Relaxed structures from a DFT study of interstitial H near the interface of amorphous HfO2 on amorphous In3GaZn2O8

They can include metastable forms and reference structures, such as a clean host or a free molecule. Learned potentials proposed many of the starting structures, and made any amorphous part.

A periodic cell (Ga10HHf40In30O160Zn20, charge -1), relaxed in r2SCAN:
261
Lattice="11 0 0 0 11 0 0 0 26.6804" pbc="T T T"
O 4.339 5.744 0.331
In 1.715 9.257 0.257
O 5.057 0.018 0.511
Ga 0.832 4.093 0.742
O 3.46 8.266 0.73
O 10.501 5.404 0.914
In 9.616 1.845 0.951
Zn 5.067 1.884 1.079
O 0.388 7.798 1.128
O 7 5.305 1.431
Zn 6.895 7.393 1.419
O 7.405 9.663 1.48
O 8.841 7.346 1.588
In 9.602 9.395 1.791
O 0.582 2.621 1.915
In 4.862 9.511 1.95
O 0.692 10.224 1.896
In 1.878 0.961 1.977
O 1.933 5.063 1.979
In 3.651 6.513 2.11
Zn 7.214 0.429 2.273
In 8.879 5.268 2.345
O 3.568 2.165 2.413
Ga 0.722 6.465 2.403
O 9.228 0.412 2.477
O 6.421 2.283 2.513
Zn 5.92 4.124 2.458
O 9.138 3.201 2.76
O 5.379 7.614 2.76
O 3.124 10.417 2.924
Zn 3.023 3.806 3.284
O 2.105 7.348 3.292
O 4.595 5.026 3.467
O 5.779 10.717 3.534
O 10.501 5.929 3.666
In 1.527 9.259 3.693
Zn 4.237 0.861 3.829
O 10.255 9.09 3.884
Zn 7.746 2.446 3.975
In 10.997 3.378 3.984
O 7.884 5.62 4.242
O 0.689 1.268 4.257
In 9.938 0.126 4.515
In 5.77 6.585 4.663
In 9.236 7.378 4.676
O 1.857 3.953 4.778
O 8.002 0.7 4.942
O 7.283 8.106 4.855
In 6.636 9.952 5.313
O 3.495 1.338 5.488
O 9.788 3.652 5.631
O 7.05 3.102 5.689
O 3.835 6.919 5.657
O 1.844 9.318 5.746
Ga 8.084 4.656 5.865
In 1.54 1.123 6.226
In 2.618 5.265 6.212
O 4.744 9.709 6.315
O 6.32 5.527 6.37
O 10.652 0.026 6.514
Ga 3.349 8.475 6.511
O 9.902 7.928 6.556
Ga 4.259 0.408 6.906
Zn 5.501 3.588 6.885
In 7.635 1.426 6.97
Zn 0.326 9.158 6.984
O 7.474 10.347 7.192
O 5.572 1.565 7.402
O 1.009 5.535 7.443
O 3.832 4.247 7.501
O 8.831 5.305 7.452
In 10.593 3.97 7.657
O 2.731 0.272 7.892
O 0.864 2.245 7.906
Ga 9.158 7.043 7.95
O 9.097 2.323 8.076
Zn 6.332 6.071 8.183
O 2.826 8.088 8.236
In 10.325 0.565 8.565
O 7.544 7.551 8.742
O 6.335 4.075 8.8
O 0.509 9.752 8.854
Zn 1.482 6.711 8.963
In 7.048 9.678 9.089
Zn 2.138 1.907 9.339
O 10.439 7.016 9.284
Zn 5.435 1.298 9.421
In 2.648 9.765 9.536
In 4.306 4.444 9.575
O 4.994 10.364 9.571
O 7.308 1.185 9.672
In 8.034 3.367 9.737
O 9.077 10.02 9.728
O 3.985 2.408 9.844
O 10.072 4.237 9.784
O 5.266 6.43 9.827
O 2.633 5.637 10.207
Ga 10.547 8.793 10.276
O 10.462 1.187 10.517
O 2.316 0.437 10.732
O 1.36 8.044 10.729
Ga 9.825 5.902 10.78
In 7.029 7.069 10.982
O 8.025 5.255 11.146
In 8.546 0.56 11.24
O 1.684 2.953 11.191
In 3.744 7.166 11.151
O 6.69 9.108 11.166
O 9.187 7.658 11.327
In 10.633 3.025 11.576
O 3.589 9.152 11.585
Ga 5.181 10.121 11.555
O 8.517 2.685 11.732
Zn 0.786 0.374 11.877
In 3.57 1.894 11.909
O 4.117 4.067 11.963
In 2.056 4.78 12.116
O 10.83 9.686 12.103
O 5.453 0.889 12.201
O 10.876 5.218 12.177
O 5.464 6.76 12.515
Zn 8.113 4.199 12.887
In 1.378 8.331 12.857
O 8.085 10.718 13.038
Ga 5.096 5.049 13.133
O 2.632 6.584 13.095
In 9.139 8.805 13.097
O 10.83 1.529 13.152
O 2.618 0.981 13.563
O 6.455 4.015 13.749
O 5.226 9.868 13.687
O 10.7 7.491 13.866
O 1.253 3.938 13.969
Zn 5.872 8.045 13.981
O 7.733 7.717 14.07
Hf 6.368 0.441 14.218
O 9.209 4.591 14.416
Hf 10.978 5.592 14.39
Zn 3.379 10.329 14.355
Zn 9.784 0.74 14.677
Hf 1.202 2.028 14.703
O 4.358 5.201 14.813
O 2.243 8.753 14.762
O 5.186 1.935 15.069
O 8.087 0.434 15.393
O 0.488 10.968 15.37
Hf 3.278 6.828 15.506
Zn 8.286 6.737 15.573
O 10.445 2.447 15.669
Hf 5.796 3.925 15.736
O 4.951 7.993 15.685
O 1.442 5.987 15.835
O 2.472 2.428 16.235
O 5.876 10.804 16.205
O 9.973 5.962 16.27
O 3.116 10.764 16.3
O 7.482 2.804 16.353
Hf 9.239 3.87 16.433
O 6.936 5.465 16.364
Hf 1.387 9.735 16.645
Hf 4.362 1.234 16.854
H 3.792 5.866 16.99
O 7.639 7.964 17.049
Hf 5.818 8.968 17.228
Hf 7.784 0.933 17.315
O 4.739 3.359 17.343
O 2.487 7.936 17.401
O 10.783 8.305 17.376
O 0.122 4.14 17.6
Hf 0.623 6.44 17.666
O 9.476 10.7 17.661
Hf 2.007 3.355 17.923
O 9.239 2.099 18.242
O 8.594 4.655 18.224
O 5.958 1.283 18.347
Hf 7.04 6.044 18.339
Hf 9.035 8.824 18.341
O 5.346 7.466 18.501
O 7.23 10.042 18.54
O 1.294 10.693 18.473
O 4.48 9.941 18.56
O 3.357 1.925 18.688
O 2.124 5.187 18.794
O 0.884 2.164 19.124
Hf 10.489 0.577 19.219
Hf 3.54 8.167 19.303
Hf 5.239 3.016 19.438
Hf 10.027 3.695 19.436
O 5.954 4.849 19.364
O 10.638 5.888 19.522
O 8.32 7.202 19.491
O 1.421 7.734 19.778
O 9.998 9.505 20.007
Hf 2.507 0.674 20.071
Hf 5.922 10.736 20.063
O 6.818 2.467 20.524
O 4.517 1.065 20.738
O 9.82 1.946 20.704
Hf 1.485 5.803 20.663
O 3.588 6.638 20.664
O 2.726 9.7 20.726
O 8.7 4.511 20.75
O 0.645 0.195 21.002
O 5.146 9.115 20.993
O 4.266 3.711 21.135
O 0.451 4.007 21.065
Hf 9.267 6.364 21.138
Hf 0.689 9.091 21.201
O 7.387 10.735 21.388
O 2.291 1.938 21.706
O 0.06 6.991 21.921
Hf 7.467 3.511 22.012
Hf 0.311 2.154 22.068
O 8.011 7.638 22.1
Hf 4.374 5.517 22.183
O 6.387 5.234 22.382
Hf 4.131 2.172 22.641
O 2.245 5.651 22.551
Hf 3.904 9.148 22.58
Hf 8.189 9.555 22.666
O 1.945 8.576 22.828
O 10.2 9.424 22.807
O 4.164 0.052 23.122
O 8.821 5.378 23.103
O 6.169 2.382 23.271
O 8.876 2.624 23.287
O 4.783 7.374 23.294
O 4.023 4.081 23.616
O 0.598 0.679 23.731
O 0.422 3.254 23.816
Hf 7.232 6.613 23.803
Hf 1.334 6.884 23.829
O 7.243 8.675 24.271
O 8.598 10.937 24.27
Hf 9.717 4.21 24.536
O 3.202 1.864 24.561
Hf 7.507 1.725 24.688
Hf 10.492 10.264 24.695
O 6.118 0.205 24.923
O 10.91 5.918 24.908
O 3.729 9.214 24.871
O 5.745 5.798 25.007
O 2.781 6.317 25.071
O 0.565 8.515 25.245
Hf 4.111 0.137 25.254
Hf 1.164 1.908 25.268
O 8.049 3.522 25.511
O 8.374 6.307 25.506
Hf 3.86 4.32 25.586
Hf 4.469 7.389 25.587
Hf 7.263 9.905 26.078
O 10.829 0.584 26.207
O 10.596 3.138 26.203
O 9.273 9.163 26.224
O 5.296 3.148 26.342
O 2.166 3.521 26.284
Zn 6.757 4.704 26.305
Hf 10.013 7.122 26.355
O 2.373 0.323 26.507
O 6.022 8.302 26.569
O 7.909 0.976 26.655

A periodic cell (Ga10HHf40In30O160Zn20, charge -1), relaxed in r2SCAN:
261
Lattice="11 0 0 0 11 0 0 0 26.6804" pbc="T T T"
O 4.349 5.732 0.33
In 1.719 9.25 0.258
O 5.059 0.012 0.516
Ga 0.839 4.085 0.743
O 3.465 8.257 0.729
O 10.507 5.396 0.916
In 9.62 1.839 0.956
Zn 5.068 1.88 1.08
O 0.394 7.792 1.135
O 7.003 5.3 1.432
Zn 6.902 7.388 1.419
O 7.406 9.652 1.48
O 8.848 7.341 1.59
In 9.605 9.392 1.793
O 0.586 2.617 1.92
O 0.696 10.218 1.898
In 1.88 0.956 1.984
O 1.941 5.057 1.977
In 4.865 9.505 1.954
In 3.656 6.505 2.107
Zn 7.215 0.424 2.261
In 8.884 5.262 2.341
O 3.572 2.158 2.413
Ga 0.729 6.456 2.406
O 9.228 0.408 2.483
O 6.426 2.28 2.508
Zn 5.927 4.122 2.465
O 9.142 3.196 2.761
O 5.383 7.607 2.756
O 3.128 10.41 2.927
Zn 3.027 3.797 3.284
O 2.112 7.34 3.295
O 4.597 5.021 3.468
O 5.787 10.714 3.533
O 10.507 5.921 3.668
In 1.53 9.252 3.693
Zn 4.241 0.853 3.832
O 10.259 9.09 3.883
Zn 7.75 2.43 3.969
In 10.997 3.379 3.985
O 7.889 5.621 4.234
O 0.695 1.27 4.259
In 9.946 0.126 4.52
In 5.772 6.588 4.658
In 9.239 7.376 4.669
O 1.859 3.947 4.775
O 8.008 0.695 4.95
O 7.286 8.105 4.859
In 6.644 9.954 5.319
O 3.5 1.354 5.483
O 9.793 3.651 5.637
O 7.056 3.097 5.677
O 3.841 6.926 5.653
O 1.845 9.318 5.743
Ga 8.091 4.653 5.853
In 1.542 1.158 6.234
In 2.618 5.273 6.196
O 4.744 9.724 6.305
O 6.323 5.521 6.354
O 10.655 0.054 6.522
O 9.902 7.954 6.542
Ga 3.356 8.484 6.503
Ga 4.26 0.421 6.9
Zn 5.504 3.589 6.852
In 7.633 1.431 6.975
Zn 0.324 9.184 6.976
O 7.465 10.355 7.205
O 5.569 1.575 7.415
O 8.829 5.328 7.434
O 1.011 5.546 7.427
O 3.829 4.226 7.465
In 10.589 3.987 7.666
O 2.734 0.298 7.888
O 0.865 2.266 7.922
Ga 9.156 7.066 7.932
O 9.087 2.335 8.083
Zn 6.375 6.08 8.159
O 2.844 8.107 8.229
In 10.325 0.592 8.58
O 7.552 7.577 8.74
O 6.352 4.078 8.775
O 0.504 9.778 8.847
Zn 1.488 6.725 8.942
In 7.046 9.702 9.111
O 10.435 7.019 9.256
Zn 5.417 1.319 9.435
Zn 2.131 1.949 9.375
In 4.331 4.464 9.52
In 2.639 9.789 9.52
O 4.982 10.383 9.583
O 7.292 1.19 9.695
O 9.075 10.042 9.746
In 8.031 3.374 9.751
O 10.066 4.243 9.788
O 5.291 6.435 9.781
O 3.994 2.458 9.897
O 2.659 5.615 10.154
Ga 10.552 8.798 10.254
O 10.438 1.22 10.534
O 2.339 0.46 10.732
O 1.362 8.016 10.658
Ga 9.832 5.921 10.764
In 7.041 7.075 10.981
O 8.037 5.276 11.136
In 3.777 7.16 11.086
O 1.639 2.946 11.193
O 6.651 9.106 11.185
In 8.535 0.584 11.264
O 9.216 7.686 11.31
In 10.59 3.051 11.626
O 3.547 9.143 11.571
Ga 5.135 10.135 11.556
O 8.473 2.716 11.766
Zn 0.801 0.418 11.873
In 3.566 1.946 11.959
O 4.042 4.074 12.136
In 2.028 4.795 12.058
O 10.913 9.691 12.074
O 5.432 0.89 12.229
O 10.883 5.248 12.165
O 5.449 6.74 12.474
In 1.474 8.324 12.774
Zn 8.014 4.261 12.899
O 2.709 6.581 12.989
In 9.258 8.822 13.096
O 8.125 10.73 13.074
O 10.784 1.512 13.163
Ga 4.88 5.185 13.331
O 2.558 0.986 13.565
O 5.184 9.851 13.671
O 6.355 4.168 13.783
O 10.825 7.52 13.847
Zn 5.994 8.081 13.806
O 1.205 3.916 13.95
O 7.844 7.692 13.969
Hf 6.333 0.417 14.237
O 9.225 4.587 14.379
Hf 0.021 5.612 14.389
Zn 3.372 10.404 14.391
Zn 9.696 0.704 14.658
Hf 1.133 2.046 14.707
O 2.345 8.732 14.735
O 5.183 1.943 15.067
O 4.275 5.277 15.095
O 0.374 10.875 15.371
O 8.018 0.353 15.452
Zn 8.239 6.739 15.532
O 5.349 7.623 15.522
O 10.372 2.398 15.676
Hf 5.791 3.912 15.739
Hf 3.331 7.184 15.669
O 1.533 6.014 15.797
O 5.708 10.746 16.145
O 2.429 2.469 16.214
O 9.996 5.969 16.219
O 2.947 10.879 16.296
O 7.474 2.764 16.359
Hf 9.199 3.887 16.399
O 7.053 5.363 16.364
H 3.922 8.789 16.586
Hf 1.282 9.762 16.69
Hf 4.309 1.24 16.844
O 7.65 7.887 17.065
Hf 5.732 8.889 17.103
O 4.676 3.389 17.349
Hf 7.78 0.927 17.356
O 10.747 8.29 17.39
O 2.345 7.736 17.481
O 0.111 4.118 17.571
Hf 0.599 6.398 17.605
O 9.468 10.688 17.702
Hf 1.989 3.329 17.927
O 8.634 4.657 18.224
O 5.931 1.272 18.322
O 9.206 2.074 18.301
Hf 7.085 6.027 18.32
O 5.244 7.38 18.39
Hf 8.993 8.81 18.35
O 7.174 10.008 18.474
O 1.249 10.669 18.502
O 4.423 9.944 18.588
O 3.337 1.896 18.679
O 2.155 5.176 18.739
O 0.855 2.144 19.132
Hf 10.451 0.562 19.274
O 5.968 4.83 19.32
Hf 5.236 3.009 19.434
Hf 10.042 3.682 19.434
Hf 3.567 8.171 19.372
O 10.668 5.887 19.521
O 8.312 7.184 19.513
O 1.469 7.754 19.871
O 9.978 9.483 20.038
Hf 5.869 10.679 20.003
Hf 2.498 0.664 20.083
O 6.824 2.47 20.51
Hf 1.511 5.799 20.643
O 3.62 6.578 20.648
O 4.519 1.047 20.729
O 9.807 1.954 20.746
O 8.717 4.505 20.747
O 2.713 9.729 20.788
O 5.083 9.025 20.936
O 0.629 0.198 21.026
O 4.279 3.697 21.133
O 0.477 3.998 21.053
Hf 9.286 6.353 21.144
Hf 0.681 9.093 21.239
O 7.325 10.652 21.358
O 2.3 1.927 21.71
O 0.07 6.971 21.942
Hf 7.487 3.493 22.004
Hf 0.321 2.159 22.081
O 8.027 7.624 22.111
Hf 4.387 5.499 22.198
O 6.402 5.215 22.38
O 2.256 5.643 22.54
Hf 4.148 2.152 22.637
Hf 3.897 9.141 22.594
Hf 8.185 9.543 22.664
O 10.199 9.41 22.827
O 1.95 8.568 22.863
O 4.194 0.037 23.123
O 8.835 5.363 23.104
O 6.183 2.369 23.267
O 8.883 2.616 23.306
O 4.784 7.365 23.292
O 4.028 4.057 23.617
O 0.598 0.671 23.741
O 0.432 3.253 23.825
Hf 7.246 6.598 23.803
Hf 1.336 6.861 23.825
O 7.242 8.665 24.268
O 8.595 10.932 24.269
Hf 9.72 4.203 24.549
O 3.204 1.844 24.556
Hf 7.509 1.722 24.698
Hf 10.488 10.256 24.705
O 6.123 0.201 24.931
O 10.92 5.905 24.921
O 3.736 9.206 24.876
O 5.75 5.786 25
O 2.792 6.297 25.066
Hf 4.118 0.129 25.26
Hf 1.17 1.894 25.275
O 0.562 8.503 25.255
O 8.055 3.515 25.53
O 8.386 6.297 25.505
Hf 3.863 4.309 25.585
Hf 4.475 7.377 25.585
Hf 7.265 9.895 26.078
O 10.833 0.575 26.217
O 10.604 3.127 26.209
O 9.273 9.157 26.227
O 5.301 3.133 26.333
O 2.175 3.507 26.289
Zn 6.753 4.695 26.309
Hf 10.023 7.117 26.358
O 2.377 0.316 26.512
O 6.027 8.29 26.566
O 7.914 0.965 26.663

A periodic cell (Ga10HHf40In30O160Zn20, net moment 1 μB), relaxed in r2SCAN:
261
Lattice="11 0 0 0 11 0 0 0 26.6804" pbc="T T T"
O 4.342 5.715 0.327
In 1.734 9.246 0.285
O 5.075 10.979 0.514
Ga 0.839 4.068 0.748
O 3.484 8.24 0.729
O 10.508 5.374 0.901
In 9.625 1.817 0.959
Zn 5.063 1.854 1.075
O 0.422 7.756 1.123
O 6.989 5.28 1.435
Zn 6.913 7.382 1.432
O 7.433 9.631 1.478
O 8.863 7.321 1.578
In 9.633 9.368 1.81
O 0.561 2.601 1.904
O 0.718 10.18 1.927
O 1.938 5.016 2.014
In 4.857 9.487 1.977
In 1.853 0.941 2.064
In 3.668 6.473 2.115
Zn 7.234 0.382 2.299
In 8.879 5.248 2.328
O 3.558 2.153 2.398
Ga 0.744 6.441 2.415
O 9.245 0.385 2.487
O 6.391 2.231 2.535
Zn 5.931 4.09 2.486
O 9.118 3.18 2.756
O 5.393 7.585 2.763
O 3.143 10.396 2.97
Zn 3.02 3.767 3.335
O 2.134 7.309 3.31
O 4.59 4.994 3.488
O 5.812 10.667 3.555
O 10.525 5.865 3.668
Zn 4.313 0.878 3.784
In 1.576 9.218 3.77
O 10.294 9.059 3.907
Zn 7.751 2.391 3.969
In 10.967 3.416 3.967
O 0.71 1.286 4.221
O 7.896 5.607 4.228
In 9.984 0.11 4.528
In 5.78 6.56 4.664
In 9.257 7.352 4.686
O 1.854 3.824 4.872
O 7.292 8.062 4.92
O 8.038 0.663 4.965
O 3.549 1.399 5.425
In 6.671 9.923 5.351
O 7.058 3.064 5.674
O 9.792 3.666 5.659
Ga 8.082 4.632 5.843
O 3.883 6.874 5.756
O 1.891 9.155 5.838
In 1.574 1.412 6.176
In 2.622 5.236 6.225
O 6.309 5.454 6.348
O 4.763 9.71 6.369
O 10.753 0.109 6.524
O 9.897 7.984 6.561
Ga 3.423 8.428 6.604
Ga 4.262 0.44 6.827
Zn 5.486 3.559 6.838
In 7.646 1.423 6.973
Zn 0.322 9.221 6.965
O 7.497 10.348 7.238
O 5.576 1.553 7.426
O 8.789 5.354 7.447
O 0.996 5.577 7.432
O 3.803 4.158 7.506
In 10.549 4.027 7.677
O 2.73 0.42 7.824
O 0.86 2.35 7.944
Ga 9.122 7.106 7.931
O 9.083 2.337 8.116
Zn 6.464 6.026 8.137
O 2.998 8.111 8.437
In 10.368 0.611 8.562
O 6.361 4.043 8.788
O 7.532 7.586 8.772
O 0.542 9.758 8.88
Zn 1.371 6.681 8.97
In 7.055 9.712 9.134
O 10.373 7.034 9.287
Zn 5.398 1.291 9.417
Zn 2.112 2.079 9.393
In 2.652 10.007 9.408
In 4.361 4.431 9.539
O 4.907 10.361 9.649
O 7.268 1.142 9.709
O 5.341 6.383 9.743
In 8.032 3.359 9.765
O 10.062 4.265 9.832
O 9.101 10.028 9.778
O 3.996 2.438 9.924
O 2.686 5.639 10.15
Ga 10.54 8.785 10.273
O 10.46 1.23 10.527
In 3.736 7.418 10.504
O 1.297 7.875 10.722
O 2.293 0.522 10.752
Ga 9.79 5.921 10.798
In 6.975 7.063 11.031
In 8.553 0.599 11.243
O 1.651 3.029 11.201
O 7.997 5.272 11.18
O 6.622 9.101 11.185
O 9.173 7.664 11.369
In 10.621 3.053 11.646
O 3.48 9.111 11.645
Ga 5.105 10.118 11.617
O 8.505 2.708 11.772
Zn 0.752 0.373 11.864
In 3.555 1.951 11.972
In 2.061 4.886 12.039
O 4.038 4.091 12.107
O 10.867 9.641 12.111
O 10.884 5.314 12.214
O 5.41 0.892 12.256
O 5.281 6.815 12.473
In 1.514 8.389 12.732
Zn 8.091 4.242 12.92
In 9.051 8.869 13.047
O 8.061 10.748 13.035
O 10.801 1.485 13.175
Ga 5.001 5.155 13.213
O 2.146 6.466 13.475
O 2.602 0.957 13.576
O 5.21 9.85 13.68
O 6.416 4.151 13.77
O 1.222 3.839 13.95
O 7.705 7.693 14.035
Zn 5.827 8.008 13.958
O 10.654 7.655 14.094
Hf 6.351 0.434 14.226
O 9.305 4.568 14.387
Hf 0.145 5.509 14.389
Zn 3.407 10.36 14.379
Zn 9.766 0.714 14.707
Hf 1.188 1.961 14.726
O 2.261 8.764 14.696
O 4.329 5.326 14.966
H 10.736 8.027 14.988
O 5.206 1.958 15.075
O 8.069 0.406 15.414
Hf 3.118 6.965 15.4
O 0.474 10.904 15.396
Zn 8.311 6.709 15.532
O 10.438 2.39 15.711
Hf 5.829 3.923 15.74
O 4.886 7.979 15.669
O 1.547 5.796 15.966
O 2.47 2.403 16.232
O 10.056 5.966 16.219
O 5.826 10.781 16.173
O 7.501 2.813 16.344
O 3.113 10.764 16.305
Hf 9.275 3.874 16.416
O 6.975 5.464 16.355
Hf 1.401 9.757 16.717
Hf 4.355 1.251 16.851
O 7.656 7.954 17.02
Hf 5.815 8.941 17.187
Hf 7.796 0.94 17.331
O 4.691 3.422 17.328
O 2.498 7.845 17.297
O 10.8 8.303 17.302
O 0.124 4.114 17.615
Hf 0.644 6.423 17.707
O 9.492 10.709 17.667
Hf 2.008 3.335 17.919
O 8.637 4.671 18.193
O 5.952 1.29 18.317
O 9.221 2.091 18.279
Hf 7.093 6.035 18.333
Hf 9.04 8.831 18.319
O 5.315 7.398 18.417
O 4.501 9.902 18.522
O 7.232 10.036 18.507
O 1.298 10.682 18.496
O 3.367 1.911 18.682
O 2.188 5.182 18.75
O 0.891 2.139 19.127
Hf 10.48 0.577 19.254
O 5.987 4.839 19.331
Hf 5.251 3.023 19.446
Hf 10.04 3.687 19.445
Hf 3.618 8.154 19.384
O 10.675 5.88 19.513
O 8.354 7.209 19.478
O 1.485 7.718 19.729
O 10.028 9.484 19.98
Hf 5.904 10.703 20.035
Hf 2.507 0.687 20.098
O 6.833 2.457 20.508
O 4.524 1.037 20.728
O 9.824 1.951 20.725
O 8.696 4.521 20.717
Hf 1.527 5.781 20.666
O 3.627 6.589 20.669
O 2.722 9.712 20.732
O 5.09 9.039 20.91
O 0.64 0.188 21.017
O 0.48 3.999 21.045
O 4.289 3.696 21.136
Hf 9.292 6.358 21.148
Hf 0.709 9.078 21.197
O 7.345 10.656 21.374
O 2.302 1.933 21.721
O 0.105 6.984 21.884
Hf 7.505 3.485 22.009
Hf 0.318 2.146 22.104
O 8.029 7.617 22.093
Hf 4.405 5.494 22.225
O 6.417 5.198 22.389
O 2.264 5.635 22.548
Hf 3.913 9.129 22.6
Hf 4.159 2.147 22.656
Hf 8.211 9.531 22.672
O 1.97 8.56 22.82
O 10.226 9.4 22.792
O 4.193 0.029 23.115
O 8.863 5.359 23.078
O 6.198 2.354 23.25
O 8.914 2.606 23.283
O 4.814 7.361 23.275
O 4.042 4.048 23.622
O 0.608 0.669 23.734
O 0.452 3.25 23.822
Hf 7.265 6.584 23.812
Hf 1.359 6.868 23.843
O 7.279 8.646 24.267
O 8.624 10.918 24.254
O 3.226 1.837 24.563
Hf 9.736 4.197 24.551
Hf 7.528 1.696 24.688
Hf 10.514 10.238 24.702
O 6.138 0.18 24.922
O 10.937 5.902 24.903
O 3.76 9.186 24.855
O 5.763 5.779 25.002
O 2.811 6.295 25.054
O 0.596 8.495 25.244
Hf 4.128 0.11 25.268
Hf 1.184 1.875 25.29
O 8.047 3.506 25.49
O 8.413 6.255 25.491
Hf 3.869 4.289 25.596
Hf 4.494 7.367 25.603
Hf 7.285 9.882 26.088
O 10.848 0.545 26.212
O 10.601 3.102 26.191
O 9.294 9.136 26.215
O 5.305 3.115 26.335
O 2.171 3.506 26.283
Zn 6.758 4.67 26.314
Hf 10.038 7.104 26.357
O 2.389 0.3 26.505
O 7.931 0.952 26.642
O 6.057 8.267 26.555
